Relaxed structures from a DFT study of interstitial H in amorphous In-Ga-Zn oxide (In:Ga:Zn = 1:2:1)

They can include metastable forms and reference structures, such as a clean host or a free molecule. Learned potentials proposed many of the starting structures, and made any amorphous part.

A periodic cell (Ga36HIn18O99Zn18, charge -1), relaxed in HSE06:
172
Lattice="13.0226 0 0 0 13.0226 0 0 0 13.0226" pbc="T T T"
Zn 7.029 1.615 0.272
O 0.87 12.175 0.331
O 2.115 6.553 0.489
O 6.466 9.23 0.457
Zn 9.096 7.043 0.613
Ga 5.97 7.447 0.584
O 10.861 2.857 0.813
O 4.008 11.145 0.881
O 7.296 3.714 0.97
O 6.031 12.986 1.048
Ga 11.046 9.423 1.123
Zn 2.135 11.041 1.289
O 9.572 12.091 1.279
O 1.413 9.266 1.36
H 9.171 11.235 1.446
In 12.1 11.892 1.487
O 8.492 1.44 1.577
O 9.918 5.463 1.569
O 4.514 2.432 1.668
O 11.901 7.791 1.67
O 9.336 8.766 1.652
In 5.826 10.772 1.89
In 5.464 4.411 2.033
In 9.124 3.335 2.086
Zn 12.431 2.896 2.225
In 1.65 5.524 2.197
O 5.565 6.568 2.165
Ga 11.488 6.115 2.313
O 12.776 4.816 2.363
Ga 8.367 0.015 2.675
Zn 5.134 0.683 2.657
O 1.303 2.171 2.656
O 7.723 11.288 2.684
O 12.161 0.655 2.801
O 3.268 4.486 2.759
Zn 0.405 8.461 2.759
Ga 3.064 2.673 2.9
Ga 8.384 9.583 3.03
O 1.012 11.756 3.049
O 6.677 9.023 3.141
Ga 0.927 0.574 3.507
O 10.784 3.028 3.527
O 1.224 6.922 3.626
Ga 5.58 7.706 3.651
O 5.119 11.71 3.686
O 6.889 0.81 3.751
O 3.622 1.195 3.823
O 4.038 8.689 3.836
O 8.204 3.956 3.889
O 5.42 3.742 4.011
O 9.625 0.062 4.091
Ga 10.982 1.293 4.137
O 11.138 6.391 4.183
O 12.568 9.126 4.412
O 9.556 9.723 4.417
Zn 3.788 10.576 4.53
Ga 0.383 10.789 4.53
Zn 10.808 8.326 4.665
In 9.79 4.842 4.827
In 6.911 2.631 4.925
In 2.642 7.709 4.975
Ga 6.249 12.489 4.963
O 5.93 6.635 5.066
Ga 4.977 5.053 5.223
Zn 12.955 5.984 5.238
O 1.951 10.051 5.165
O 1.265 0.559 5.31
In 9.772 11.525 5.443
O 0.67 4.196 5.471
O 3.289 5.606 5.555
O 12.144 11.61 5.582
O 11.737 1.287 5.784
O 7.608 11.614 5.797
In 3.331 0.782 5.851
O 5.667 0.883 6.119
O 8.934 6.3 6.121
O 3.888 11.818 6.125
Zn 12.286 3.096 6.234
O 10.401 3.634 6.31
O 1.085 7.228 6.271
Ga 2.239 4.283 6.38
Ga 12.881 0.015 6.611
O 7.991 2.095 6.591
O 3.299 2.774 6.612
O 6 4.394 6.627
Zn 7.086 6.121 6.639
Zn 12.871 8.685 6.598
O 3.607 8.575 6.734
O 10.899 8.601 6.84
O 11.802 6 7.05
In 2.539 10.629 7.183
Ga 10.239 6.838 7.302
Ga 9.375 2.879 7.548
O 10.176 11.548 7.49
Ga 6.873 0.989 7.594
Zn 7.231 10.934 7.574
O 1.331 12.379 7.622
Zn 4.834 3.275 7.757
Ga 5.025 8.477 7.893
O 6.5 7.392 8.05
O 1.03 9.345 8
O 8.46 9.496 8.038
O 12.691 3.284 8.081
O 2.117 5.136 8.074
In 2.18 7.345 8.064
Ga 10.257 9.829 8.156
O 5.522 10.213 8.236
O 12.128 0.407 8.406
O 7.326 12.573 8.57
O 9.415 1.464 8.737
In 12.883 5.228 8.696
O 6.029 2.059 8.793
Ga 10.384 12.939 8.757
O 9.248 6.877 8.927
O 9.118 4.055 8.951
Ga 7.861 8.107 9.027
O 3.885 7.814 9.155
O 2.911 11.093 9.261
O 0.66 7.028 9.444
Ga 1.339 12.15 9.447
O 4.082 3.524 9.601
In 12.818 2.049 9.652
O 11.028 9.221 9.693
Ga 4.64 10.882 9.745
Ga 2.619 4.565 9.82
Ga 9.654 5.433 10.051
O 11.446 5.681 10.134
In 0.519 9.007 10.082
O 0.987 3.84 10.309
O 10.124 12.034 10.309
Ga 5.556 2.79 10.405
O 0.272 11.009 10.385
Zn 7.013 12.783 10.432
O 1.152 0.642 10.505
In 8.954 2.647 10.538
O 5.091 12.395 10.646
O 3.089 5.988 10.834
O 8.074 8.725 10.773
O 11.092 2.295 10.894
O 6.985 3.809 10.86
O 5.178 9.489 10.873
Ga 3.869 8.006 10.965
Ga 9.947 8.883 11.151
Zn 11.719 11.416 11.255
O 2.313 8.861 11.409
O 8.116 1.047 11.607
Ga 11.993 6.655 11.615
O 9.215 4.579 11.658
Ga 6.791 9.726 11.738
O 7.483 11.389 11.777
O 5.336 1.901 12.012
O 10.223 7.267 11.989
O 12.871 8.201 11.96
Zn 0.76 3.954 12.242
In 9.274 12.337 12.23
Ga 1.29 0.63 12.391
Ga 7.054 4.724 12.439
O 10.498 10.136 12.389
O 4.548 7.274 12.505
Ga 11.504 1.708 12.572
Ga 3.516 5.636 12.569
In 4.592 12.687 12.602
O 11.349 12.917 12.647
O 12.448 5.272 12.696
O 3.016 0.989 12.802
O 0.262 2.102 12.795
O 2.614 3.947 12.84
Zn 10.693 4.549 12.88
O 7.384 6.489 12.905
Ga 1.481 8.2 12.915
Ga 3.9 2.655 12.953
O 5.097 4.639 12.953

A periodic cell (Ga36In18O99Zn18), relaxed in r2SCAN:
171
Lattice="13.0226 0 0 0 13.0226 0 0 0 13.0226" pbc="T T T"
Ga 1.438 8.233 0.001
Zn 7.052 1.515 0.263
O 0.805 12.223 0.339
Ga 11.067 8.641 0.427
O 6.437 9.173 0.463
O 2.087 6.593 0.557
Zn 8.932 6.881 0.583
Ga 5.932 7.404 0.577
O 10.836 2.966 0.757
O 7.292 3.574 0.914
O 3.963 11.154 0.856
O 5.994 12.992 1.015
Zn 2.108 11.098 1.262
O 8.695 1.22 1.416
O 9.399 8.575 1.44
O 1.289 9.372 1.418
O 9.897 5.44 1.54
In 12.101 12.334 1.52
O 10.131 11.828 1.65
O 4.568 2.445 1.698
O 11.987 7.709 1.735
In 5.818 10.765 1.86
In 9.114 3.24 2.02
Zn 12.469 2.884 2.149
In 5.524 4.407 2.063
In 1.658 5.486 2.244
O 5.643 6.559 2.191
O 12.776 4.771 2.317
Ga 11.464 6.044 2.328
O 7.796 11.296 2.339
Zn 5.181 0.671 2.647
Ga 8.63 12.902 2.641
O 1.418 2.231 2.681
Ga 8.55 9.638 2.701
O 3.333 4.538 2.809
Zn 0.425 8.46 2.848
O 12.199 0.973 2.877
Ga 3.179 2.707 2.983
O 0.765 11.855 3.016
O 6.824 9.06 3.105
O 10.7 3.12 3.548
Ga 0.973 0.692 3.585
O 6.996 0.775 3.665
O 1.239 6.91 3.682
Ga 5.713 7.76 3.659
O 5.172 11.682 3.687
O 3.668 1.151 3.842
O 8.113 3.934 3.787
O 4.125 8.697 3.892
O 5.361 3.676 4.042
O 9.67 0.116 4.179
Ga 10.949 1.423 4.237
O 11.134 6.37 4.186
O 9.632 9.764 4.197
O 12.554 9.144 4.453
Ga 0.365 10.827 4.544
Zn 10.769 8.307 4.556
Zn 3.857 10.565 4.591
In 9.723 4.797 4.776
In 6.904 2.569 4.898
Ga 6.361 12.482 4.891
In 2.704 7.676 5.019
O 5.95 6.624 5.06
O 1.951 10.103 5.138
Ga 4.983 5.045 5.221
Zn 12.948 6.024 5.256
O 1.295 0.529 5.366
O 0.682 4.24 5.449
In 9.836 11.463 5.408
O 3.313 5.618 5.644
O 12.134 11.613 5.637
O 11.762 1.328 5.846
O 7.668 11.561 5.751
In 3.393 0.763 5.883
O 5.711 0.833 6.071
O 8.913 6.272 6.097
Zn 12.296 3.157 6.197
O 3.899 11.783 6.187
O 10.4 3.655 6.322
O 1.082 7.254 6.318
Ga 2.222 4.299 6.42
O 8.009 2.032 6.559
O 3.294 2.792 6.617
O 6.023 4.383 6.624
Zn 7.078 6.102 6.65
Zn 12.84 8.705 6.551
Ga 12.861 0.022 6.674
O 3.548 8.601 6.787
O 10.865 8.588 6.771
O 11.817 6.015 7.077
In 2.507 10.611 7.21
Ga 10.219 6.823 7.266
Ga 9.365 2.835 7.524
Zn 7.228 10.901 7.518
O 10.153 11.523 7.487
Ga 6.892 0.934 7.592
Zn 4.847 3.293 7.737
O 1.309 12.365 7.672
Ga 4.966 8.45 7.935
O 12.812 3.224 8.015
O 8.443 9.45 7.993
O 2.016 5.188 8.135
O 6.426 7.336 8.078
O 0.962 9.301 8.079
Ga 10.242 9.797 8.097
In 2.055 7.366 8.183
O 5.551 10.168 8.254
O 12.068 0.354 8.466
O 7.356 12.509 8.569
O 9.374 1.428 8.734
O 5.965 2 8.733
In 12.825 5.154 8.707
Ga 10.3 12.873 8.801
O 9 4.002 8.909
O 9.215 6.873 8.904
Ga 7.807 8.089 8.995
O 3.784 7.858 9.22
O 2.924 11.097 9.312
Ga 1.378 12.187 9.498
In 12.792 2.024 9.627
O 4.05 3.508 9.575
O 11.049 9.222 9.645
Ga 4.689 10.911 9.731
O 0.439 7.028 9.762
Ga 2.584 4.528 9.852
Ga 9.539 5.373 9.979
O 11.329 5.571 10.099
In 0.439 9.122 10.174
O 0.93 3.828 10.335
Ga 5.493 2.672 10.367
O 9.969 11.996 10.368
O 1.185 0.699 10.529
In 8.882 2.582 10.528
O 0.269 11.114 10.479
Zn 7.254 12.65 10.475
O 5.25 12.372 10.646
O 8.048 8.735 10.742
O 11.062 2.404 10.822
O 6.942 3.688 10.822
O 2.99 5.969 10.864
O 5.156 9.506 10.907
Ga 3.822 8.082 11.029
Ga 9.887 8.99 11.05
Zn 11.647 11.574 11.181
Ga 12.215 6.657 11.328
O 2.225 8.876 11.482
O 9.128 4.63 11.648
O 8.166 0.966 11.67
Ga 6.78 9.713 11.772
O 7.579 11.327 11.93
O 5.268 1.863 12.002
O 10.332 7.442 12.075
O 12.749 8.297 12.156
Zn 0.737 3.978 12.281
Ga 1.27 0.7 12.412
Ga 7.01 4.624 12.387
O 10.595 10.153 12.362
Ga 11.425 1.822 12.497
O 4.475 7.274 12.536
O 11.305 0.007 12.591
O 12.466 5.364 12.599
Ga 3.462 5.637 12.595
In 4.57 12.718 12.556
In 9.308 12.208 12.672
Zn 10.696 4.672 12.782
O 7.284 6.414 12.806
O 2.982 1.014 12.88
O 0.198 2.135 12.864
O 2.565 3.96 12.931
Ga 3.903 2.689 13.001
O 5.062 4.604 12.959
